Relaxed structures: amorphous SiO2/HfO2 with an oxide layer of 75% Ge and 25% Hg

Each slab has the added oxide between SiO2 below and HfO2 above. Learned potentials melted, quenched and relaxed it. DFT then relaxed only its middle, for up to 12 steps.

A slab (Ge6Hf24Hg2O110Si24), relaxed in r2SCAN:
166
Lattice="10.5 0 0 0 10.5 0 0 0 30" pbc="T T F"
O 8.882 0.385 5.426
O 0.942 1.291 5.52
O 0.524 9.231 5.649
O 6.196 0.616 5.739
O 3.593 0.827 5.654
O 0.556 6.672 5.881
Si 10.387 0.167 6.006
O 7.774 2.646 6.219
O 2.601 3.229 6.162
Si 7.65 1.052 6.272
Si 2.325 1.642 6.262
O 9.667 4.363 6.378
O 2.803 8.039 6.385
Si 1.197 8.036 6.502
Si 4.857 0.524 6.637
O 7.023 5.058 6.642
O 5.389 7.23 6.568
Si 0.125 5.529 6.947
Si 8.195 3.984 6.998
O 4.294 5.002 6.973
Si 5.708 5.776 7.23
Si 4.173 8.086 7.246
O 4.696 9.592 7.338
Si 2.924 4.26 7.377
O 10.269 0.291 7.617
O 1.544 5.079 7.607
O 7.701 0.554 7.824
O 2.305 1.253 7.866
O 4.858 1.587 7.895
O 9.619 6.216 8.041
O 0.794 8.129 8.099
O 8.791 8.791 8.521
Si 8.999 10.402 8.527
O 8.339 3.732 8.595
O 3.883 7.493 8.74
Si 3.509 1.893 8.772
O 3.242 3.494 8.782
O 5.988 5.991 8.818
Si 9.894 7.629 8.777
Si 4.855 6.666 9.736
O 9.244 0.372 10.046
Si 8.472 4.008 10.201
O 3.499 1.359 10.291
O 9.903 7.373 10.367
O 3.971 5.537 10.469
O 10.04 3.844 10.677
O 8.05 5.522 10.654
O 5.484 7.641 10.845
O 7.563 2.909 10.961
O 1.165 0.434 11.062
O 1.497 5.388 11.294
Si 10.092 0.392 11.434
Si 8.803 6.76 11.398
Si 2.403 1.355 11.483
Si 0.722 4.04 11.739
Si 2.973 5.861 11.699
O 1.778 2.812 11.84
O 3.204 7.451 12.045
O 7.792 7.891 11.979
O 9.595 1.669 12.305
Si 4.773 7.891 12.278
Ge 7.762 1.947 12.427
O 9.903 9.574 12.363
O 7.34 0.194 12.481
O 9.555 6.179 12.683
O 5.045 9.4 12.684
O 3.119 0.851 12.847
O 5.687 2.03 12.767
O 3.477 5.003 12.982
Ge 8.276 9.273 12.951
Ge 4.859 0.552 13.115
O 0.414 4.226 13.387
O 5.303 6.87 13.451
O 7.723 2.805 13.94
Si 10.47 5.803 13.94
O 1.291 6.748 13.896
Si 4.48 5.612 14.107
O 5.388 4.447 14.67
O 8.224 9.074 14.672
O 5.015 0.722 14.895
Hf 6.06 2.648 14.942
Hf 1.143 2.669 14.882
O 3.028 8.975 14.859
Ge 2.321 7.428 15.162
O 9.673 5.91 15.312
O 3.57 6.151 15.357
O 9.844 2.406 15.466
O 3.025 2.427 15.615
O 1.235 0.575 15.694
Hg 7.386 7.559 15.728
Hf 3.232 0.19 15.9
O 1.259 4.333 15.926
Hg 10.398 9.681 16.512
O 7.191 2.676 16.578
O 1.364 7.461 16.585
O 6.835 5.867 16.662
Ge 8.9 2.643 16.869
Hf 2.87 4.142 17.138
Hf 10.469 6.089 17.21
O 4.905 3.537 17.365
O 9.43 8.09 17.466
O 3.868 9.888 17.517
O 9.287 4.185 17.65
Ge 5.707 5.193 17.739
O 9.26 1.268 17.906
O 6.249 0.716 18.114
O 4.112 5.85 18.052
O 2.242 2.659 18.206
O 1.621 5.436 18.25
O 6.736 8.351 18.444
Hf 5.291 9.641 18.928
Hf 5.785 2.337 18.952
O 6.618 4.389 19.013
O 9.718 6.237 19.102
Hf 8.495 8.085 19.397
Hf 8.646 4.603 19.6
Hf 2.783 6.524 19.579
O 4.308 1.112 19.778
O 4.167 8.001 19.823
O 1.612 8.185 19.822
Hf 9.342 1.007 19.856
Hf 1.709 2.789 20.038
O 10.248 3.059 19.963
O 10.1 9.546 20.01
O 7.627 2.438 20.054
O 1.161 0.777 20.178
O 3.069 4.467 20.193
O 7.601 6.378 20.199
O 7.662 9.99 20.176
Si 1.223 9.613 20.473
O 5.313 2.847 21.218
O 5.239 9.771 21.308
O 5.234 6.214 21.394
O 8.672 4.475 21.709
O 2.527 9.714 21.686
Hf 4.377 1.071 21.821
O 8.763 1.087 21.826
O 2.804 6.416 21.793
O 8.689 8.063 21.761
O 2.81 2.608 21.856
Hf 4.284 4.539 21.871
Hf 4.378 7.981 21.883
Hf 7.214 2.773 22.131
Hf 7.213 6.276 22.131
Hf 7.214 9.774 22.134
O 6.325 4.524 22.749
O 6.324 1.023 22.756
O 0.299 2.764 22.787
O 0.298 6.269 22.79
O 6.323 8.024 22.758
O 0.298 9.768 22.799
Hf 9.736 1.021 23.504
Hf 9.738 4.522 23.491
Hf 9.736 8.022 23.499
O 3.376 1.02 23.677
Hf 2.05 2.769 23.724
O 3.378 4.524 23.675
Hf 2.051 6.27 23.726
O 3.38 8.022 23.687
Hf 2.051 9.767 23.729
O 8.52 6.266 23.846
O 8.522 2.771 23.85
O 8.519 9.768 23.857
O 1.01 1.022 24.573
O 1.011 4.517 24.563
O 1.01 8.016 24.571

A slab (Ge6Hf24Hg2O110Si24), relaxed in r2SCAN:
166
Lattice="10.5 0 0 0 10.5 0 0 0 29" pbc="T T F"
O 8.595 2.858 5.152
O 0.786 3.398 5.328
O 10.207 0.818 5.416
O 5.875 2.416 5.473
O 2.65 5.409 5.49
O 3.262 2.797 5.626
O 3.583 8.041 5.7
O 1.741 9.798 5.692
Si 10.053 2.413 5.754
O 4.184 0.282 5.912
Si 2.167 3.931 6.031
Si 7.246 3.088 6.053
O 9.866 8.601 6.11
Si 4.482 1.883 6.157
Si 0.245 10.005 6.226
O 7.181 4.684 6.335
O 5.073 6.066 6.264
Si 3.532 6.531 6.304
O 7.477 7.368 6.301
Si 3.209 9.513 6.287
Si 6.567 6.095 6.838
Si 8.673 8.107 7.134
O 10.048 2.59 7.364
O 7.49 2.323 7.462
O 4.572 2.184 7.746
O 2.063 4.099 7.665
O 2.935 6.519 7.824
O 0.291 10.341 7.816
O 3.147 9.309 7.89
O 8.343 9.506 7.929
Si 8.811 2.454 8.384
O 8.938 7.068 8.403
O 6.499 6.269 8.459
Si 2.335 5.307 8.736
Si 9.527 10.202 8.826
O 8.988 1.141 9.306
Si 4.539 1.783 9.284
O 8.926 3.731 9.345
O 4.805 0.181 9.364
Si 3.597 9.597 9.436
O 1.045 5.765 9.55
Si 7.64 6.826 9.452
O 3.03 2.1 9.813
O 3.517 4.893 9.764
O 9.854 9.263 10.063
O 4.173 8.305 10.222
O 6.762 7.901 10.313
O 5.536 2.473 10.389
O 2.433 10.212 10.421
O 8.155 5.796 10.586
Si 8.915 4.381 10.797
Si 2.574 1.203 11.107
Si 0.911 5.878 11.161
Si 5.377 7.778 11.174
Si 3.764 5.19 11.335
O 10.321 4.726 11.547
O 4.99 6.23 11.515
O 0.393 7.323 11.525
Si 9.983 8.651 11.539
O 1.31 1.877 11.814
O 8.107 3.462 11.815
Si 4.959 2.497 11.94
O 2.321 5.674 11.918
O 3.903 1.265 12.111
O 4.141 3.872 12.156
O 8.561 8.275 12.175
O 0.318 9.741 12.385
O 5.502 8.497 12.635
O 6.103 2.508 13.079
Hg 8.213 6.565 13.195
Si 7.574 3.145 13.294
Hg 1.161 2.389 13.754
Si 0.433 9.616 13.976
O 8.48 2.151 14.118
O 7.604 4.665 14.079
Ge 5.605 8.484 14.389
O 1.96 9.138 14.402
O 10.003 8.386 14.494
O 0.011 0.525 14.608
O 5.253 10.111 14.923
O 7.172 8.037 14.963
O 4.492 7.361 15.183
O 3.748 4.746 15.419
O 3.392 1.597 15.612
O 0.795 2.797 15.817
Hf 9.248 1.537 15.861
Ge 7.851 4.873 15.936
O 8.876 6.255 16.081
Hf 8.859 8.408 16.058
Ge 1.875 8.588 16.064
Ge 4.196 0.196 16.159
Hf 2.753 3.363 16.325
Ge 4.681 5.969 16.256
O 8.331 10.335 16.288
O 8.348 3.323 16.499
O 6.269 5.303 16.561
O 1.471 7.012 16.627
O 0.463 9.525 16.643
O 3.236 9.385 16.862
O 5.048 0.664 17.708
O 1.727 4.482 17.815
O 3.939 6.153 17.847
O 3.749 3.023 18.013
O 9.734 1.396 18.084
O 9.506 8.084 18.096
Hf 0.658 6.345 18.378
O 5.402 8.268 18.354
O 9.866 4.694 18.459
O 1.777 1.056 18.619
Hf 0.549 9.964 18.554
Hf 0.626 2.96 18.675
Ge 5.685 9.893 18.761
O 1.77 8.536 19.016
Hf 3.647 7.695 19.355
O 7.314 10.055 19.388
O 7.414 2.933 19.497
Hf 3.484 4.631 19.495
O 7.397 6.359 19.516
Hf 3.536 1.608 19.573
Hf 8.47 1.324 19.727
O 2.14 6.183 19.694
Hf 8.364 4.664 19.773
Hf 8.43 7.98 19.769
O 2.103 3.106 20.036
O 9.79 9.991 20.148
O 4.475 10.137 20.061
O 9.87 2.863 20.239
O 4.717 3.045 20.247
O 9.909 6.603 20.182
O 4.653 6.266 20.256
O 3.464 1.212 21.821
O 8.715 1.217 21.815
O 3.461 4.715 21.819
O 8.709 4.717 21.817
O 3.463 8.215 21.822
O 8.712 8.209 21.819
O 0.74 1.21 22.017
O 5.992 1.212 22.008
O 0.738 4.712 22.022
O 5.988 4.712 22.009
O 0.74 8.205 22.02
O 5.99 8.212 22.01
Hf 4.874 2.961 22.3
Hf 10.126 2.961 22.303
Hf 4.874 6.462 22.299
Hf 10.124 6.458 22.309
Hf 4.873 9.962 22.303
Hf 10.127 9.959 22.302
Hf 2.211 1.209 23.407
Hf 7.461 1.212 23.399
Hf 2.212 4.709 23.408
Hf 7.458 4.711 23.4
Hf 2.212 8.208 23.409
Hf 7.459 8.21 23.401
O 1.063 2.96 23.833
O 3.505 2.961 23.773
O 6.311 2.961 23.826
O 8.752 2.963 23.772
O 1.065 6.459 23.84
O 3.507 6.462 23.776
O 6.312 6.462 23.825
O 8.753 6.46 23.78
O 1.063 9.957 23.832
O 3.505 9.964 23.779
O 6.313 9.962 23.827
O 8.753 9.964 23.769

A slab (Ge6Hf24Hg2O110Si24), relaxed in r2SCAN:
166
Lattice="10.5 0 0 0 10.5 0 0 0 29" pbc="T T F"
O 2.804 2.815 5.235
O 8.186 3.61 5.216
O 4.209 0.537 5.446
O 5.684 2.677 5.382
O 9.304 6.249 5.473
O 7.726 0.898 5.6
O 0.268 4.088 5.556
O 0.856 7.983 5.657
Si 4.201 2.12 5.808
Si 7.235 2.443 5.891
Si 9.264 4.665 5.889
O 8.827 8.846 5.899
O 6.186 9.282 5.878
O 3.549 8.567 5.965
Si 1.425 3.113 6.126
Si 9.853 7.605 6.209
Si 4.667 9.713 6.266
Si 7.643 9.903 6.292
O 0.707 1.694 6.52
Si 2.077 8.446 6.641
O 1.689 9.894 7.245
O 4.124 2.274 7.413
O 8.797 4.752 7.444
O 7.365 2.613 7.513
O 1.978 3.761 7.512
Si 0.971 0.713 7.803
O 10.065 7.369 7.835
O 2.145 7.383 7.874
O 4.688 10.034 7.855
O 7.71 10.076 7.902
Si 2.926 2.761 8.38
Si 7.881 3.848 8.431
O 10.11 0.345 8.566
O 1.993 1.491 8.81
Si 0.854 7.152 8.838
O 6.648 4.749 8.988
Si 8.78 10.08 9.122
Si 4.722 10.247 9.449
O 3.538 3.555 9.602
O 0.919 5.705 9.58
O 8.47 8.529 9.65
O 8.62 3.261 9.766
O 0.789 8.257 10.015
O 5.973 9.417 9.965
O 3.283 9.751 9.998
O 5.031 1.203 10.191
O 6.333 7.018 10.341
Si 6.465 5.445 10.446
Si 7.068 8.411 10.505
O 8.606 0.312 10.577
Si 3.797 4.006 11.108
O 5.117 4.919 11.148
Si 0.974 5.274 11.155
Si 8.791 3.89 11.269
O 7.85 5.216 11.268
O 10.372 4.142 11.473
O 2.432 4.722 11.598
Si 0.751 8.124 11.643
Ge 2.708 10.186 11.608
O 1.591 0.995 11.782
Si 4.973 1.365 11.832
O 0.584 6.571 12.033
O 7.477 8.888 12.014
Si 8.74 9.931 11.96
O 4.127 2.749 12.085
O 10.055 9.034 12.165
O 2.134 8.674 12.264
O 4.207 0.08 12.435
O 6.368 1.459 12.627
O 8.275 3.135 12.591
O 8.796 0.52 13.124
Hg 1.876 2.132 13.517
Si 7.268 2.382 13.602
O 5.95 6.433 13.638
O 2.746 6.121 14.172
O 6.292 3.203 14.629
O 8.885 7.248 14.637
Ge 9.517 0.684 14.721
Ge 7.281 6.581 14.716
O 0.277 5.128 14.847
O 4.182 1.296 14.9
O 8.273 2.003 14.926
O 0.67 0.811 14.991
O 2.497 3.603 15.004
Hf 4.439 6.755 15.011
Si 1.897 5.128 15.129
O 3.386 8.687 15.458
O 8.005 5.159 15.604
O 8.696 9.935 15.624
Hf 4.458 3.075 15.776
O 4.715 5.036 15.834
Ge 9.791 6.204 15.812
O 6.331 7.55 15.869
O 0.262 7.855 16.22
Hf 3.727 0.016 16.291
Hf 7.752 3.363 16.478
O 1.992 5.794 16.615
Ge 9.543 9.012 16.809
Hf 2.28 7.779 17.011
O 9.517 2.687 17.091
O 3.426 2.01 17.327
O 5.948 2.759 17.259
O 4.163 7.171 17.329
O 9.626 5.857 17.531
O 5.263 9.979 17.478
O 2.367 9.802 17.62
O 8.219 8.243 17.717
Hf 5.981 7.768 17.835
O 10.08 10.036 18.103
O 7.823 3.647 18.644
O 6.741 6.215 18.733
O 1.267 3.715 18.924
Hf 9.79 2.995 18.985
O 1.606 7.752 18.978
Hf 2.897 2.589 19.171
Hf 8.614 6.465 19.191
O 6.863 0.885 19.258
Hf 6.137 2.846 19.292
Hg 1.508 5.725 19.276
Ge 5.4 10.227 19.292
Hf 8.485 9.953 19.401
O 6.624 8.917 19.49
O 4.469 3.942 19.572
Hf 2.095 9.665 19.596
O 1.743 1.079 19.651
O 4.088 8.988 19.672
O 9.429 1.248 19.922
O 4.523 1.251 19.857
O 9.627 4.849 19.95
O 9.401 8.189 19.985
O 2.959 2.959 21.533
O 8.21 2.967 21.536
O 2.965 6.465 21.532
O 8.213 6.464 21.538
O 2.963 9.971 21.536
O 8.214 9.964 21.537
O 0.238 2.965 21.732
O 5.488 2.963 21.73
O 0.241 6.463 21.726
O 5.491 6.465 21.733
O 0.24 9.964 21.734
O 5.492 9.965 21.727
Hf 4.373 1.213 22.02
Hf 9.626 1.214 22.02
Hf 4.377 4.714 22.016
Hf 9.624 4.714 22.021
Hf 4.378 8.216 22.018
Hf 9.626 8.213 22.021
Hf 1.712 2.963 23.12
Hf 6.959 2.963 23.12
Hf 1.712 6.462 23.115
Hf 6.963 6.463 23.123
Hf 1.712 9.964 23.122
Hf 6.961 9.964 23.12
O 0.563 1.215 23.548
O 3.005 1.215 23.496
O 5.812 1.213 23.547
O 8.253 1.216 23.491
O 0.565 4.716 23.546
O 3.006 4.713 23.486
O 5.814 4.714 23.545
O 8.256 4.716 23.496
O 0.565 8.211 23.547
O 3.006 8.216 23.488
O 5.815 8.217 23.548
O 8.256 8.214 23.494

A slab (Ge6Hf24Hg2O110Si24), relaxed in r2SCAN:
166
Lattice="10.5 0 0 0 10.5 0 0 0 29" pbc="T T F"
O 7.322 1.73 5.172
O 6.641 9.567 5.251
O 9.236 10.458 5.28
O 7.495 7.1 5.438
O 0.609 8.67 5.396
O 7.77 4.581 5.489
O 1.306 0.767 5.64
Si 7.697 0.242 5.724
O 10.034 6.24 5.703
O 4.83 7.526 5.839
O 2.22 6.694 5.897
Si 0.179 10.134 5.935
Si 6.352 8.117 5.984
O 3.028 2.708 6.11
Si 7.357 3.101 6.078
Si 8.454 5.959 6.08
O 4.219 4.967 6.2
Si 0.727 7.261 6.197
Si 3.73 6.478 6.464
O 5.844 3.1 6.696
Si 1.938 1.7 6.812
Si 4.263 3.494 6.866
O 8.655 2.882 7.007
O 7.672 0.173 7.358
O 0.671 2.4 7.613
O 6.643 8.289 7.566
O 0.143 10.117 7.565
O 8.443 6.073 7.713
O 0.541 7.594 7.798
O 2.887 0.908 7.899
O 3.634 6.554 8.061
Si 9.725 2.888 8.194
Si 7.491 9.409 8.367
O 3.903 3.24 8.459
Si 0.024 8.908 8.646
O 10.012 4.357 8.829
O 8.906 8.838 8.915
Si 3.42 1.815 9.117
Si 9.009 5.56 9.128
O 9.312 1.956 9.516
O 4.599 0.864 9.61
Si 4.285 6.475 9.552
O 5.234 5.158 9.747
O 6.908 10.301 9.666
O 6.438 2.673 9.9
O 7.776 4.935 9.923
O 0.996 9.031 9.897
O 5.023 7.848 10.006
O 9.785 6.608 10.071
Si 6.063 1.096 10.197
O 2.364 1.979 10.322
Si 6.413 4.24 10.379
O 2.978 6.327 10.508
Si 9.676 1.69 11.093
Hg 3.711 8.864 11.162
O 10.484 0.339 11.348
Si 0.712 9.427 11.46
O 0.212 2.867 11.566
Si 1.837 2.726 11.657
O 2.631 4.119 11.721
Si 10.066 6.754 11.669
O 5.782 1.01 11.804
Si 2.502 5.705 11.91
O 6.457 4.314 12.01
O 10.142 8.335 12.032
O 8.386 1.528 12.097
O 0.972 6.119 12.117
O 2.114 9.47 12.242
O 8.931 5.938 12.422
Ge 7.06 0.66 12.902
O 6.402 6.936 12.95
O 2.251 1.956 13.037
Ge 7.352 5.492 12.95
O 3.426 6.303 13.099
O 6.726 9.46 13.181
Si 6.311 8.139 14.029
O 1.789 4.459 14.291
O 7.659 4.927 14.527
O 4.734 8.053 14.537
O 7.002 1.243 14.561
Ge 2.333 2.796 14.555
Si 3.894 6.649 14.619
O 9.865 10.143 14.759
O 0.087 7.006 14.94
O 4.048 2.782 15.097
O 4.854 5.481 15.235
Ge 1.152 5.709 15.338
O 7.238 8.01 15.333
O 2.603 6.723 15.627
O 1.343 2.107 15.749
Hf 8.751 0.849 15.771
O 9.199 2.788 15.766
Hf 0.277 8.796 15.835
Hg 5.48 0.852 16.105
Ge 4.751 4.027 16.187
Hf 8.11 4.407 16.314
O 1.879 9.78 16.458
O 6.351 3.502 16.643
O 0.29 4.79 16.578
O 7.452 10.368 16.945
Hf 7.516 8.102 17.276
O 9.507 8.75 17.277
Hf 0.361 2.688 17.38
O 8.516 6.176 17.385
O 9.791 0.954 17.573
O 3.773 3.977 17.608
Ge 2.525 0.101 17.835
O 4.325 0.101 17.752
O 5.86 7.155 17.848
O 8.961 3.626 18.133
O 2.032 1.74 18.245
Hf 10.153 5.477 18.546
O 0.898 6.987 18.731
O 1.131 3.982 18.876
Hf 8.593 0.173 19.072
O 7.033 9.288 19.143
O 2.045 9.679 19.214
O 6.89 1.458 19.325
Hf 3.058 3.409 19.356
O 6.588 4.989 19.597
Hf 5.365 6.57 19.625
Hf 5.387 10.47 19.618
Hf 7.787 3.425 19.808
O 3.88 5.236 20.047
O 9.637 9 20.026
O 4.107 1.758 20.058
Hf 0.97 8.339 20.05
O 4.526 8.643 20.098
O 9.217 1.769 20.151
O 9.197 5.084 20.19
O 5.538 3.482 21.746
O 5.539 6.979 21.744
O 5.54 10.479 21.745
O 0.289 3.477 21.752
O 0.291 6.983 21.751
O 0.291 10.479 21.756
O 3.008 3.48 21.937
O 8.263 3.481 21.945
O 3.013 6.98 21.945
O 8.261 6.983 21.94
O 3.012 10.483 21.938
O 8.265 10.48 21.946
Hf 4.128 1.732 22.225
Hf 9.38 1.731 22.237
Hf 4.126 5.229 22.227
Hf 9.376 5.233 22.231
Hf 4.129 8.732 22.225
Hf 9.381 8.73 22.236
Hf 1.542 3.478 23.335
Hf 6.789 3.48 23.332
Hf 1.542 6.98 23.336
Hf 6.789 6.98 23.33
Hf 1.547 10.479 23.337
Hf 6.792 10.479 23.331
O 0.248 1.731 23.713
O 5.496 1.733 23.699
O 0.244 5.234 23.703
O 5.492 5.231 23.702
O 0.25 8.729 23.711
O 5.497 8.731 23.699
O 2.692 1.73 23.754
O 7.937 1.73 23.758
O 2.687 5.226 23.756
O 7.935 5.233 23.755
O 2.693 8.733 23.755
O 7.938 8.728 23.758

A slab (Ge6Hf24Hg2O110Si24), relaxed in r2SCAN:
166
Lattice="10.5 0 0 0 10.5 0 0 0 29" pbc="T T F"
O 2.17 0.05 5.198
O 4.675 0.869 5.223
O 9.89 1.242 5.157
O 7.197 1.579 5.4
O 4.207 8.718 5.56
O 5.341 3.475 5.678
Si 3.661 10.243 5.828
Si 0.76 0.581 5.851
Si 5.706 1.906 5.943
O 4.379 6.017 5.937
O 2.787 3.875 6.04
Si 8.631 1.666 6.151
Si 4.265 4.461 6.392
Si 4.683 7.5 6.55
O 0.191 9.733 6.557
O 8.65 3.185 6.74
O 0.354 4.46 6.708
O 1.183 1.843 6.776
O 6.298 7.531 6.812
Si 1.56 3.396 6.987
O 8.454 5.859 7.115
Si 9.352 4.511 7.343
O 8.646 0.603 7.393
O 3.704 10.429 7.453
O 5.608 1.663 7.56
Si 7.62 7.162 7.699
O 8.622 8.437 7.696
Si 9.533 9.768 7.7
O 3.813 7.754 7.906
O 4.452 4.374 8.017
Si 4.726 0.668 8.483
O 2.054 3.38 8.533
O 9.582 4.357 8.94
Si 3.608 3.308 9.026
O 5.775 10.059 9.057
O 10.345 10.076 9.068
O 6.882 7.35 9.156
O 3.862 1.711 9.299
Si 3.472 7.602 9.492
O 2.003 8.216 9.837
O 10.235 6.684 9.919
Si 6.177 8.674 9.855
O 3.28 6.102 10.058
Si 9.536 5.246 10.327
O 4.684 8.248 10.362
O 3.95 3.729 10.518
Si 10.475 10.381 10.645
Si 0.784 7.628 10.743
O 8.085 5.503 11.035
O 7.299 9.064 10.952
O 1.318 0.638 11.145
O 9.114 0.6 11.124
Si 4.065 5.189 11.133
O 5.571 5.69 11.218
O 10.487 8.909 11.336
O 6.575 0.942 11.63
O 10.418 4.67 11.565
Si 7.804 10.394 11.774
O 3.851 1.133 12.019
Si 6.872 5.435 12.132
O 1.242 6.832 12.078
Si 2.271 1.136 12.365
O 1.893 2.683 12.635
O 3.421 5 12.591
Ge 5.33 0.721 12.822
Si 0.313 5.692 12.797
O 6.771 4.041 12.924
O 6.761 6.6 13.308
O 8.088 9.971 13.312
Si 2.493 3.97 13.411
Hg 8.906 8.164 13.514
O 9.591 6.295 13.634
O 5.107 9.704 13.629
O 2.046 0.166 13.68
O 1.208 4.861 13.853
O 6.048 1.486 14.233
Hf 7.009 3.225 14.686
O 3.22 3.443 14.719
O 8.895 3.03 14.85
O 4.303 6.403 15.009
Ge 6.094 6.575 14.957
Ge 2.554 0.015 15.341
Hf 5.578 9.994 15.55
O 6.357 8.144 15.65
Hg 0.037 3.593 15.785
O 6.854 5.199 15.787
O 3.557 9.046 15.752
O 3.946 0.971 15.867
O 5.628 3.153 16.21
O 1.218 0.587 16.273
Ge 3.435 7.294 16.259
Hf 3.642 2.977 16.549
O 1.746 7.277 16.638
O 6.85 0.546 16.666
O 1.691 4.128 16.944
O 7.964 2.74 17.656
O 4.244 6.882 17.735
Hf 6.425 4.291 17.813
Si 7.021 1.414 17.963
O 4.345 4.312 17.973
O 7.983 8.755 18.014
O 10.408 9.524 18.137
O 5.383 9.252 18.223
Hf 1.062 0.74 18.263
O 2.808 1.942 18.278
O 10.476 5.899 18.347
O 0.13 2.677 18.355
O 6.933 6.235 18.382
Hf 1.05 7.852 18.448
O 5.753 2.258 18.571
Ge 0.94 4.342 18.626
O 2.336 9.719 18.616
Ge 6.557 7.967 18.725
O 7.844 0.809 19.266
Hf 3.875 5.903 19.507
Hf 9.033 2.612 19.631
O 7.822 4.264 19.579
O 2.397 4.423 19.637
Hf 3.962 9.322 19.641
Hf 8.959 9.462 19.588
Hf 4.084 2.616 19.675
Hf 8.77 6.073 19.721
O 2.527 7.449 19.702
O 10.327 0.767 20.076
O 5.123 7.604 20.115
O 10.223 7.77 20.088
O 4.586 0.686 20.188
O 5.104 4.338 20.224
O 10.271 4.266 20.176
O 7.693 7.81 20.222
O 3.849 2.486 21.788
O 9.1 2.479 21.784
O 3.841 5.995 21.792
O 9.093 5.989 21.785
O 3.839 9.493 21.789
O 9.09 9.49 21.782
O 1.127 2.487 21.976
O 6.376 2.488 21.976
O 1.12 5.989 21.983
O 6.368 5.99 21.986
O 1.118 9.49 21.983
O 6.367 9.488 21.985
Hf 0.005 0.739 22.268
Hf 5.255 0.739 22.271
Hf 0.011 4.235 22.267
Hf 5.259 4.237 22.273
Hf 0.005 7.74 22.269
Hf 5.253 7.741 22.277
Hf 2.592 2.487 23.37
Hf 7.844 2.484 23.367
Hf 2.59 5.989 23.374
Hf 7.843 5.987 23.37
Hf 2.588 9.49 23.373
Hf 7.84 9.488 23.369
O 3.883 0.74 23.746
O 9.133 0.734 23.742
O 3.887 4.238 23.741
O 9.138 4.234 23.735
O 3.882 7.745 23.749
O 9.134 7.739 23.74
O 1.441 0.743 23.798
O 6.693 0.741 23.797
O 1.447 4.237 23.797
O 6.699 4.235 23.797
O 1.441 7.74 23.796
O 6.694 7.738 23.799
